Relaxed structures: amorphous Ta48Hf26La15Nb11 oxide

A learned potential made each cell by melting and quenching, and DFT then relaxed it at 0 K.

A cell of the glass, with its volume free (Hf8La5Nb4O71Ta15), relaxed in r2SCAN+rVV10:
103
Lattice="11.1039 0 0 0 11.1039 0 0 0 11.1039" pbc="T T T"
O 0.83 10.52 0.03
La 9.519 5.338 0.341
La 5.279 10.475 0.337
O 3.106 8.671 0.373
Hf 8.939 8.803 0.421
O 5.457 6.289 0.469
O 10.678 7.64 0.506
O 10.177 1.14 0.872
Ta 8.417 1.994 0.924
O 6.584 2.909 0.98
O 0.937 4.405 0.968
O 4.161 3.842 1.299
O 7.243 9.581 1.302
Nb 0.187 0.01 1.851
O 9.199 3.497 1.965
Hf 2.536 5.153 1.997
O 4.818 1.058 2.068
O 7.551 5.408 2.053
Nb 2.811 8.378 2.125
O 9.867 9.765 2.147
Nb 5.873 6.206 2.34
O 1.406 6.861 2.328
O 8.809 7.699 2.423
O 8.038 0.989 2.495
Ta 5.451 2.897 2.474
O 3.809 6.757 2.455
O 1.117 9.278 2.492
O 3.879 9.792 2.748
O 1.565 0.858 2.818
Ta 10.735 7.765 2.755
O 10.221 5.79 3.096
O 6.234 7.806 3.093
Hf 7.75 9.264 3.21
O 5.197 4.711 3.422
Ta 8.786 4.617 3.522
O 10.452 0.771 3.606
O 7.102 3.082 3.644
O 2.284 4.32 3.744
O 6.184 10.532 3.82
Ta 4.451 0.208 3.881
O 4.677 2.102 4.245
Hf 8.572 1.509 4.36
O 10.64 8.259 4.505
O 9.439 3.343 4.718
O 7.534 5.548 4.709
O 8.537 10.498 4.737
O 2.751 0.154 4.841
Ta 0.886 0.877 4.77
O 1.344 2.528 5.44
O 7.367 8.416 5.39
Ta 2.064 4.428 5.602
La 5.818 3.701 5.681
O 2.62 6.335 5.653
O 7.069 1.386 5.758
O 4.773 10.469 5.804
Hf 6.794 10.521 5.903
O 10.181 1.144 6.036
O 0.913 10.47 6.068
O 5.394 6.288 6.227
Ta 7.262 6.723 6.238
O 0.525 4.989 6.547
O 9.245 6.612 6.531
La 9.972 9.137 6.531
O 3.588 4.15 6.622
Hf 2.898 10.39 6.768
O 7.281 4.711 7.235
Ta 3.661 6.638 7.209
O 3.513 8.505 7.239
O 3.604 1.121 7.374
O 7.994 10.191 7.428
Ta 10.292 2.018 7.678
O 9.746 3.81 7.711
Ta 10.426 5.811 7.81
O 7.14 7.432 8.037
O 8.31 1.928 8.222
O 0.994 2.089 8.231
O 10.992 7.605 8.169
O 2.337 6.326 8.461
O 1.836 10.294 8.587
Nb 7.858 3.87 8.817
Ta 4.451 1.625 8.92
O 4.883 6.058 8.943
O 5.858 0.345 9.021
O 5.831 3.076 8.993
Hf 8.061 0.111 9.136
O 10.317 0.599 9.061
O 8.977 5.588 9.073
O 0.308 5.043 9.512
O 3.4 3.335 9.565
Ta 1.183 0.63 9.708
Ta 6.446 7.075 9.757
La 1.447 7.972 9.843
O 9.051 9.636 9.803
O 6.892 4.962 10.123
O 5.693 8.704 10.058
O 3.364 0.697 10.15
Ta 1.668 4.055 10.338
O 8.882 3.194 10.45
Hf 4.867 4.56 10.411
O 1.31 2.21 10.78
O 7.976 7.196 10.911
O 7.499 0.677 10.965
O 2.91 5.438 10.954

A cell of the glass, with its volume free (Hf8La4Nb3O67Ta15), relaxed in r2SCAN+rVV10:
97
Lattice="10.9369 0 0 0 10.9369 0 0 0 10.9369" pbc="T T T"
O 1.622 4.97 0.024
O 9.746 9.597 0.186
Hf 8.478 0.336 0.543
O 5.176 9.986 0.649
O 9.782 1.751 0.926
O 5.848 3.919 0.943
O 8.225 5.403 0.902
O 7.251 7.734 0.973
O 4.414 1.723 1.145
Ta 6.387 5.948 1.086
O 1.884 7.11 1.359
O 4.959 7.242 1.633
Hf 3.368 0.079 1.727
La 9.459 7.635 1.786
O 0.017 4.088 1.916
O 1.466 0.345 1.971
Ta 1.848 4.759 1.978
O 7.593 10.379 2.069
Hf 0.43 1.983 2.209
O 2.298 2.975 2.213
O 3.685 5.22 2.222
Hf 6.041 8.906 2.252
O 3.857 9.308 2.765
O 6.511 5.32 3.038
Hf 3.248 7.315 2.961
O 9.932 9.685 2.998
La 4.736 3.21 3.147
O 7.705 8.145 3.423
O 9.456 6.034 3.641
O 3.881 0.83 3.661
O 8.401 3.324 3.727
O 1.81 5.584 3.794
O 1.562 8.203 3.809
O 10.935 2.081 4.034
Ta 8.455 9.764 4.082
O 6.098 9.947 4.089
Nb 8.023 5.142 4.169
O 4.815 7.433 4.228
O 8.469 0.7 4.559
Ta 4.405 10.374 4.833
O 2.63 2.949 5.011
O 4.361 4.809 5
O 6.255 2.642 5.122
O 9.835 8.721 5.3
Ta 0.875 9.104 5.289
Ta 8.101 2.323 5.391
O 0.813 0.012 5.482
Ta 2.421 4.808 5.502
O 7.151 6.544 5.491
O 3.019 9.297 5.664
Hf 0.891 2.001 5.76
Ta 5.173 6.497 5.818
O 0.624 4.232 6.01
O 8.301 4.28 6.04
O 3.042 6.516 6.222
O 7.623 9.51 6.205
O 4.908 0.386 6.279
O 9.901 2.415 6.579
Hf 8.569 7.605 6.617
O 9.963 6.213 6.856
O 4.963 7.896 7.023
O 1.046 8.37 7
O 7.447 1.307 7.098
La 4.849 2.571 7.092
Ta 9.996 4.375 7.233
O 5.625 5.081 7.217
O 2.313 1.591 7.293
O 2.892 4.158 7.39
Hf 2.993 8.118 7.612
Ta 7.646 10.551 7.821
O 9.218 9.051 8.048
O 7.568 6.878 8.175
O 3.193 10.097 8.25
O 0.255 4.17 8.706
O 8.631 4.45 8.711
Ta 6.812 5.214 8.663
O 6.163 10.042 8.795
O 0.49 0.246 8.916
O 2.196 6.305 8.873
Ta 2.343 0.871 9.009
O 6.282 3.297 9.012
Nb 2.337 4.239 9.181
O 4.365 1.277 9.296
O 8.768 0.148 9.357
Ta 10.395 9.718 9.371
O 3.919 8.118 9.609
O 1.038 8.681 9.711
Ta 4.486 9.85 9.8
O 1.8 2.448 9.906
O 3.944 3.881 9.902
O 5.922 5.88 10.157
Ta 1.357 6.976 10.479
Nb 5.441 2.532 10.648
O 10.508 6.6 10.67
O 2.862 10.662 10.676
La 9.811 4.126 10.801
O 6.95 1.457 10.915

A cell of the glass, with its volume free (Hf8La5Nb3O66Ta14), relaxed in r2SCAN+rVV10:
96
Lattice="10.8378 0 0 0 10.8378 0 0 0 10.8378" pbc="T T T"
O 6.635 2.33 0.305
O 10.012 3.313 0.393
O 1.847 7.543 0.506
Hf 7.907 7.544 0.531
La 10.097 10.183 0.502
O 3.727 9.629 0.665
O 2.754 4.084 0.976
Ta 9.882 5.146 1.142
Hf 4.925 3.098 1.302
O 3.749 1.424 1.362
Hf 8.369 2.358 1.446
O 5.707 4.912 1.519
O 6.222 7.798 1.702
O 1.317 0.088 1.856
O 0.776 5.489 2.027
O 9.065 6.647 2.136
O 0.015 8.551 2.087
O 8.343 9.093 2.179
O 9.486 0.993 2.299
O 8.91 4.053 2.432
Ta 1.607 7.531 2.456
Hf 3.251 10.702 2.511
O 3.08 6.15 2.698
Hf 5.081 6.366 2.659
O 6.626 2.433 2.779
O 5.38 10.701 2.948
Ta 2.211 4.187 3.033
O 2.773 8.787 3.048
O 1.012 2.763 3.064
O 3.901 3.485 3.19
Ta 6.593 9.183 3.229
Hf 0.349 0.87 3.517
Ta 9.529 8.111 3.589
O 5.196 8.171 3.97
O 0.542 7.248 4.06
O 2.342 0.504 4.234
Ta 6.262 1.347 4.342
O 5.88 5.683 4.297
O 10.182 9.743 4.342
O 7.75 8.22 4.448
La 7.783 4.471 4.613
O 7.3 10.624 4.567
O 1.76 5.061 4.712
O 9.282 6.486 4.87
O 4.625 1.397 5.232
O 10.32 1.496 5.245
O 7.302 2.367 5.44
O 10.015 4.092 5.448
Nb 0.131 5.857 5.468
O 1.837 2.501 5.953
Ta 2.991 0.85 6.146
La 5.673 7.219 6.124
La 9.248 10.505 6.461
Ta 0.152 2.833 6.585
O 3.375 7.42 6.615
O 1.288 10.716 6.628
O 0.848 7.185 6.658
O 3.695 10.034 6.71
O 4.226 4.693 6.859
O 7.281 5.467 6.881
O 0.767 4.787 7.06
O 7.136 8.75 7.188
Hf 2.552 5.731 7.266
Hf 2.021 8.954 7.271
O 9.754 1.67 7.68
O 3.539 1.887 7.801
O 6.188 2.408 8.032
O 9.445 6.319 8.158
O 10.772 8.97 8.207
Ta 4.626 3.513 8.344
O 7.751 0.021 8.368
O 0.841 2.957 8.549
Nb 7.697 5.313 8.684
O 8.626 3.677 8.912
O 2.006 7.091 8.882
Ta 6.668 9.167 8.94
O 2.931 4.695 9.044
Ta 10.749 7.256 9.011
O 4.877 8.415 9.006
O 5.919 4.785 9.093
O 2.41 9.621 9.167
Ta 6.855 1.347 9.42
O 7.159 7.253 9.444
Ta 10.187 2.366 9.475
O 5.549 0.049 9.613
La 2.831 1.012 10.056
O 4.368 2.859 10.136
O 0.444 0.967 10.159
Ta 3.413 8.36 10.228
O 0.391 5.567 10.311
O 8.679 1.269 10.425
O 9.853 7.879 10.531
O 7.711 9.417 10.55
Nb 2.344 5.507 10.668
O 8.457 5.579 10.77
O 3.96 6.52 10.779

A cell of the glass, with its volume free (Hf8La5Nb4O71Ta15), relaxed in r2SCAN+rVV10:
103
Lattice="11.3654 0 0 0 11.3654 0 0 0 11.3654" pbc="T T T"
O 3.418 5.261 0.112
O 9.058 5.545 0.146
O 7.123 7.485 0.054
Ta 4.36 3.61 0.289
Hf 3.043 9.623 0.64
O 4.575 8.312 0.728
O 6.593 10.292 0.669
O 2.319 0.206 0.866
O 0.05 2.143 0.91
O 5.863 2.233 0.875
O 9.391 10.457 0.953
O 5.623 4.898 1.105
O 3.248 2.592 1.304
Ta 4.441 6.499 1.304
Ta 10.706 8.944 1.523
O 1.354 9.037 1.727
O 7.958 3.338 1.976
O 8.837 8.447 2.088
Ta 7.7 10.121 2.138
O 10.952 4.409 2.277
La 7.636 5.61 2.346
O 10.97 7.158 2.258
O 3.026 6.507 2.515
O 3.433 10.17 2.611
Hf 3.148 1.046 2.697
O 5.669 6.91 2.701
O 7.633 0.575 2.756
Ta 6.641 2.406 2.962
Ta 11.344 2.666 3.013
O 4.942 1.473 3.277
O 1.755 2.44 3.288
O 6.388 9.408 3.268
O 11.11 9.742 3.34
O 10.289 1.182 3.358
Nb 10.904 5.82 3.592
Ta 1.735 9.764 3.572
O 5.987 4.056 3.792
O 9.197 5.436 4.134
O 1.949 0.118 4.17
O 8.801 10.066 4.23
Hf 2.811 6.637 4.474
Ta 5.973 8.076 4.544
Hf 8.756 0.707 4.618
O 1.091 5.658 4.61
O 7.548 2.253 4.655
O 10.955 3.407 4.788
O 6.843 6.398 4.846
O 4.185 8.113 4.812
O 1.706 8.373 4.778
O 10.426 7.419 4.997
Nb 10.19 9.211 5.238
O 3.973 5.376 5.419
Ta 5.773 4.655 5.67
O 6.635 8.796 6.121
O 7.467 0.096 6.197
O 9.869 1.393 6.209
O 11.348 10.341 6.163
O 7.563 4.383 6.392
La 8.651 6.39 6.511
O 5.246 3.145 6.63
Nb 11.08 3.154 6.704
O 9.082 8.955 6.769
O 10.754 5.221 7.056
O 1.459 3.97 7.211
O 5.704 6.032 7.243
O 0.817 1.655 7.304
La 7.556 2.245 7.318
O 3.792 0.387 7.42
O 3.536 8.302 7.551
Hf 7.507 10.061 7.553
Hf 10.835 0.227 7.66
La 3.262 2.467 7.935
O 9.846 3.048 8.124
Ta 4.313 6.765 8.236
Ta 0.863 5.516 8.282
O 8.855 0.145 8.414
O 0.615 7.437 8.408
Hf 3.78 10.148 8.4
O 2.855 5.61 8.517
O 5.806 9.535 8.559
O 1.721 10.268 8.822
O 8.627 6.694 8.914
O 10.518 9.882 8.92
O 6.293 0.846 8.996
Ta 0.698 8.889 9.62
O 10.832 0.972 9.792
O 7.56 3.273 9.75
O 0.19 4.82 9.8
O 5.046 7.238 9.841
O 8.084 9.478 9.906
O 2.034 1.959 9.998
O 4.804 2.927 9.958
Ta 9.448 10.838 10.337
O 4.184 10.238 10.413
Ta 6.667 1.845 10.482
Hf 5.988 9.012 10.541
La 9.797 3.431 10.595
Nb 8.783 7.137 10.636
O 2.076 8.348 10.746
O 8.378 1.028 10.917
O 10.505 8.116 11.012
Ta 0.966 1.008 11.097
O 0.128 10.391 11.196

A cell of the glass, with its volume free (Hf8La4Nb3O67Ta15), relaxed in r2SCAN+rVV10:
97
Lattice="10.9393 0 0 0 10.9393 0 0 0 10.9393" pbc="T T T"
O 4.488 4.141 0.023
O 1.693 5.454 0.206
Hf 8.593 5.559 0.219
O 10.031 4.054 0.327
O 9.958 1.341 0.52
O 1.669 2.894 0.456
O 10.03 7.049 0.491
O 5.698 8.777 0.589
O 6.805 6.641 0.742
Ta 9.093 10.534 1.04
O 1.543 10.207 1.198
Ta 10.851 2.775 1.4
Hf 3.003 4.316 1.352
La 1.059 7.26 1.786
O 7.994 9.158 1.97
O 3.923 1 2.124
Ta 6.572 7.929 2.222
O 8.609 5.484 2.252
O 3.127 6.045 2.401
O 10.502 9.211 2.563
O 0.713 1.359 2.68
O 1.014 4.1 2.707
O 8.954 0.405 2.834
O 9.637 2.996 2.965
O 4.054 3.694 2.983
O 6.421 1.8 3.101
O 5.25 8.938 3.092
Ta 1.005 10.521 3.139
O 6.113 6.197 3.311
O 2.268 8.806 3.258
Nb 4.606 1.832 3.493
O 7.929 7.679 3.878
Ta 7.985 5.673 3.97
Hf 8.133 1.808 4.131
Hf 4.184 5.648 4.074
Hf 9.021 9.469 4.06
O 2.462 0.027 4.34
Ta 10.858 3.867 4.276
Ta 3.788 9.362 4.262
O 7.533 3.841 4.386
O 10.004 5.471 4.51
O 4.836 0.129 4.79
O 10.775 10.348 4.752
O 4.105 7.564 4.954
O 7.829 10.862 5.031
O 3.542 2.296 5.264
O 5.063 4.295 5.344
O 9.824 2.493 5.407
O 2.729 5.354 5.379
O 1.095 3.435 5.731
O 6.844 2.04 5.941
O 9.33 8.608 5.887
O 7.757 5.571 6.004
O 3.301 9.444 6.211
Hf 3.111 0.6 6.285
O 6.03 9.118 6.333
Ta 6.679 3.95 6.384
Nb 6.4 0.073 6.51
Hf 3.294 3.895 6.538
O 1.111 0.312 6.713
O 5.487 6.453 6.809
Ta 0.199 2.031 6.893
Ta 4.454 7.919 6.985
Hf 10.433 9.9 7.006
O 9.695 0.792 7.417
La 7.703 7.476 7.352
O 4.752 0.483 7.454
O 2.329 2.195 7.488
O 5.061 3.78 7.732
O 7.542 3.713 8.041
O 3.052 7.159 8.016
O 7.247 0.036 8.085
O 9.184 8.953 8.421
O 10.928 2.923 8.491
O 0.663 9.237 8.529
O 2.46 4.437 8.678
O 0.338 6.49 8.693
O 5.484 8.445 8.731
O 6.07 5.821 9.303
La 8.594 1.952 9.366
Ta 2.063 6.217 9.412
O 8.708 6.655 9.392
Ta 2.066 2.479 9.47
O 1.127 0.827 9.625
Ta 5.822 3.848 9.618
Ta 10.26 7.878 9.639
O 6.262 2.024 9.656
O 3.673 1.82 9.803
O 3.27 9.889 9.797
La 5.368 10.887 9.928
Ta 1.53 9.972 10.244
Nb 5.42 7.298 10.269
O 3.703 6.843 10.535
O 1.331 7.945 10.492
O 7.453 3.99 10.634
O 10.24 9.62 10.754
O 7.716 0.056 10.892

A cell of the glass, with its volume free (Hf8La5Nb4O71Ta15), relaxed in r2SCAN+rVV10:
103
Lattice="11.179 0 0 0 11.179 0 0 0 11.179" pbc="T T T"
O 9.162 2.797 0.35
O 10.761 4.652 0.317
Nb 8.837 4.785 0.296
Hf 1.513 3.85 0.467
O 5.433 1.585 0.567
La 7.729 8.189 0.708
O 3.175 2.748 1.046
O 2.466 7.917 1.034
Ta 0.564 8.389 1.022
Ta 10.052 1.252 1.096
O 6.165 6.463 1.132
O 4.809 8.855 1.108
O 0.451 2.224 1.173
O 7.014 3.811 1.203
O 7.908 1.049 1.331
O 3.54 10.869 1.528
O 0.123 6.754 1.703
O 10.065 9.1 1.651
O 2.208 5.021 1.991
O 8.615 5.69 1.952
O 7.25 9.818 2.195
Ta 3.23 9.104 2.404
O 1.324 9.503 2.623
O 9.969 0.299 2.747
Hf 6.605 5.337 2.714
La 4.156 1.738 2.839
Ta 7.683 0.164 3.14
O 4.846 4.426 3.156
O 3.749 7.206 3.285
Ta 3.052 5.064 3.643
Hf 10.394 9.568 3.628
La 10.467 5.896 3.671
O 8.958 7.86 3.73
O 6.014 0.644 3.832
O 8.287 1.955 3.919
O 2.338 3.227 3.865
O 6.408 7.091 3.945
O 3.89 9.547 4.153
O 7.701 4.574 4.345
O 0.153 8.008 4.469
O 8.588 10.25 4.511
O 1.7 5.858 4.725
Nb 4.891 7.92 4.777
O 3.463 1.228 4.987
O 6.252 9.373 5.069
O 10.192 3.828 5.24
Ta 7.904 8.389 5.204
Ta 8.346 3.109 5.339
O 11.114 10.313 5.601
O 3.55 4.331 5.703
Ta 2.548 2.689 5.801
O 4.356 6.498 5.844
O 10.098 6.293 6.053
La 5.123 0.037 6.179
O 9.483 1.629 6.375
O 2.089 7.881 6.379
Hf 11.165 8.061 6.441
O 6.798 2.5 6.543
O 9.205 8.66 6.496
O 6.947 7.275 6.551
O 1.143 1.568 6.652
O 1.255 4.135 6.724
Hf 2.484 5.876 6.682
Ta 10.738 0.44 6.894
O 4.673 8.705 6.949
Ta 10.569 4.704 6.996
O 8.565 4.178 7.232
O 3.569 2.29 7.396
O 3.086 10.755 7.542
O 6.784 10.555 7.721
O 5.835 5.031 7.849
O 0.565 6.351 7.826
Nb 5.537 7.01 7.753
Hf 2.861 8.851 7.975
Ta 6.912 3.591 8.156
O 0.707 9.136 8.153
O 9.544 10.718 8.157
O 3.535 6.762 8.348
Hf 2.329 1.166 8.525
O 0.482 0.427 8.747
O 10.544 4.327 8.84
Ta 7.84 10.706 9.168
O 5.762 2.532 9.386
O 6.035 7.457 9.424
O 7.918 1.354 9.598
Ta 10.846 9.892 9.683
Hf 11.17 5.969 9.845
O 2.268 2.802 9.867
O 7.707 3.987 9.939
O 3.693 9.15 9.887
O 3.732 0.647 9.975
O 8.903 9.229 9.968
O 11.138 7.955 10.348
O 9.066 6.268 10.403
O 1.794 5.507 10.467
O 6.401 10.288 10.526
Ta 4.114 2.67 10.554
O 4.464 4.456 10.606
O 10.005 0.184 10.804
La 4.133 6.697 10.975
O 0.988 10.066 10.985
Ta 4.565 10.351 11.034
Nb 7.153 2.323 11.159
